Relaxed structures: Fd-3m La2Zr2O7(110) on Fd-3m Si(110)

1 cell of La2Zr2O7(110) on 4 of Si(110), with [1-10] along [1-10]; the film is strained by +0.7% and +0.7% in the plane and −0.4% along its normal. The learned potential PET-MAD placed the film on the substrate, for up to three pairs of terminations. DFT then relaxed up to 6 Å on each side of the interface, with the rest of the substrate held and the rest of the film rigid, and the same atoms of each slab alone.

The strained slab of Fd-3m La2Zr2O7(110) alone (20 La, 70 O and 20 Zr atoms), relaxed in r2SCAN+rVV10:
110
Lattice="7.6806 0 0 0 10.862 0 0 0 33.6" pbc="T T F"
O 0.241 1.944 7.153
O 3.67 1.942 7.154
La 5.792 0.522 7.377
Zr 1.954 0.849 7.459
O 0.449 10.157 7.684
O 3.462 10.157 7.684
La 3.895 3.389 9.15
O 5.794 9.593 9.071
O 5.794 1.842 9.181
La 0.013 3.388 9.151
O 1.955 4.597 9.248
O 5.795 4.907 9.202
O 1.954 1.542 9.282
O 1.954 8.07 9.273
Zr 0.124 8.98 9.305
Zr 3.784 8.979 9.306
O 4.244 7.436 10.636
O 7.346 7.436 10.637
O 0.344 10.217 10.827
O 3.564 10.217 10.828
Zr 5.795 6.017 10.965
La 1.955 6.097 10.951
Zr 1.955 0.752 11.194
La 5.795 0.766 11.182
O 0.351 2.01 11.442
O 3.558 2.01 11.441
O 4.201 4.747 11.454
O 7.388 4.746 11.456
O 5.795 2.512 12.997
Zr 0.035 3.379 13.001
Zr 3.875 3.381 13
O 1.955 4.248 13.005
O 5.795 6.971 13.001
O 1.955 7.46 13.001
La 0.034 8.809 13
La 3.874 8.812 13.001
O 5.795 10.161 13
O 1.952 10.649 12.999
O 0.364 2.02 14.576
O 3.544 2.017 14.573
O 4.205 4.74 14.575
O 7.384 4.74 14.575
Zr 1.953 0.664 14.9
La 5.794 0.664 14.899
La 1.955 6.095 14.901
Zr 5.795 6.095 14.9
O 4.209 7.454 15.226
O 7.383 7.45 15.226
O 0.363 10.169 15.222
O 3.543 10.171 15.226
O 1.955 1.54 16.8
O 5.796 2.029 16.8
La 0.034 3.38 16.8
La 3.874 3.378 16.799
O 1.954 4.73 16.799
O 5.793 5.218 16.799
O 1.954 7.943 16.796
Zr 0.034 8.812 16.799
Zr 3.875 8.81 16.8
O 5.795 9.679 16.804
O 7.385 7.448 18.372
O 4.204 7.451 18.375
O 0.365 10.171 18.374
O 3.544 10.171 18.374
Zr 1.955 0.664 18.699
La 5.795 0.664 18.7
La 1.954 6.095 18.699
Zr 5.793 6.095 18.699
O 0.368 2.023 19.025
O 3.543 2.019 19.026
O 4.203 4.738 19.021
O 7.384 4.74 19.025
O 5.795 2.512 20.595
Zr 0.035 3.379 20.599
Zr 3.875 3.381 20.599
O 1.955 4.248 20.603
O 5.795 6.971 20.599
O 1.955 7.46 20.599
La 0.034 8.809 20.598
La 3.874 8.812 20.599
O 5.795 10.161 20.598
O 1.952 10.649 20.598
O 4.211 4.745 22.131
O 7.376 4.747 22.129
O 0.342 2.005 22.158
O 3.565 2.004 22.153
Zr 1.953 0.758 22.401
La 5.791 0.769 22.412
Zr 5.794 6.005 22.637
La 1.953 6.1 22.657
O 0.353 10.211 22.756
O 3.555 10.212 22.758
O 4.246 7.435 22.972
O 7.343 7.434 22.973
O 1.96 1.533 24.314
O 1.953 4.571 24.311
O 1.954 8.079 24.326
Zr 0.125 8.989 24.284
Zr 3.782 8.986 24.284
O 5.793 1.81 24.427
O 5.793 4.889 24.396
La 0.011 3.376 24.462
La 3.895 3.375 24.46
O 5.796 9.606 24.504
O 0.443 10.158 25.914
O 3.465 10.16 25.912
Zr 1.957 0.838 26.138
La 5.802 0.495 26.223
O 0.249 1.952 26.452
O 3.655 1.958 26.461
